Relaxed crystal structures

HfNbSb (I4/mmm), relaxed in r2SCAN:
{"group": "I4/mmm", "cell": {"a": 4.127, "c": 14.711}, "sites": [["Hf", "4e", 0, 0, 0.1614], ["Nb", "4c", 0, 0.5, 0], ["Sb", "4e", 0, 0, 0.3588]]}

Hf4AlAs (I422), relaxed in r2SCAN:
{"group": "I422", "cell": {"a": 6.658, "c": 5.25}, "sites": [["Hf", "8j", 0.1537, 0.6537, 0.25], ["Al", "2a", 0, 0, 0], ["As", "2b", 0, 0, 0.5]]}

Hf2NbPb (P4/mmm), relaxed in r2SCAN:
{"group": "P4/mmm", "cell": {"a": 3.62, "c": 6.514}, "sites": [["Hf", "2g", 0, 0, 0.2327], ["Nb", "1c", 0.5, 0.5, 0], ["Pb", "1d", 0.5, 0.5, 0.5]]}

Hf2NbPb (P42/mmc), relaxed in r2SCAN:
{"group": "P4_2/mmc", "cell": {"a": 5.557, "c": 5.462}, "sites": [["Hf", "4k", 0.2502, 0.5, 0.5], ["Nb", "2e", 0, 0, 0.25], ["Pb", "2c", 0, 0.5, 0]]}

HfZnGe2 (P4/nmm), relaxed in r2SCAN:
{"group": "P4/nmm", "origin": 2, "cell": {"a": 3.79, "c": 9.409}, "sites": [["Hf", "2c", 0.25, 0.25, 0.2719], ["Zn", "2a", 0.75, 0.25, 0], ["Ge", "2b", 0.75, 0.25, 0.5], ["Ge", "2c", 0.25, 0.25, 0.807]]}

Hf2CoCuSn2 (P3m1), relaxed in r2SCAN:
{"group": "P3m1", "cell": {"a": 4.316, "c": 6.784}, "sites": [["Hf", "1a", 0, 0, 0], ["Hf", "1a", 0, 0, 0.479], ["Co", "1b", "1/3", "2/3", 0.1361], ["Cu", "1c", "2/3", "1/3", 0.6401], ["Sn", "1b", "1/3", "2/3", 0.7513], ["Sn", "1c", "2/3", "1/3", 0.2411]]}

Hf2CoCuSn2 (P-4m2), relaxed in r2SCAN:
{"group": "P-4m2", "cell": {"a": 4.31, "c": 6.139}, "sites": [["Hf", "2g", 0, 0.5, 0.2348], ["Co", "1a", 0, 0, 0], ["Cu", "1c", 0.5, 0.5, 0.5], ["Sn", "2g", 0, 0.5, 0.7508]]}
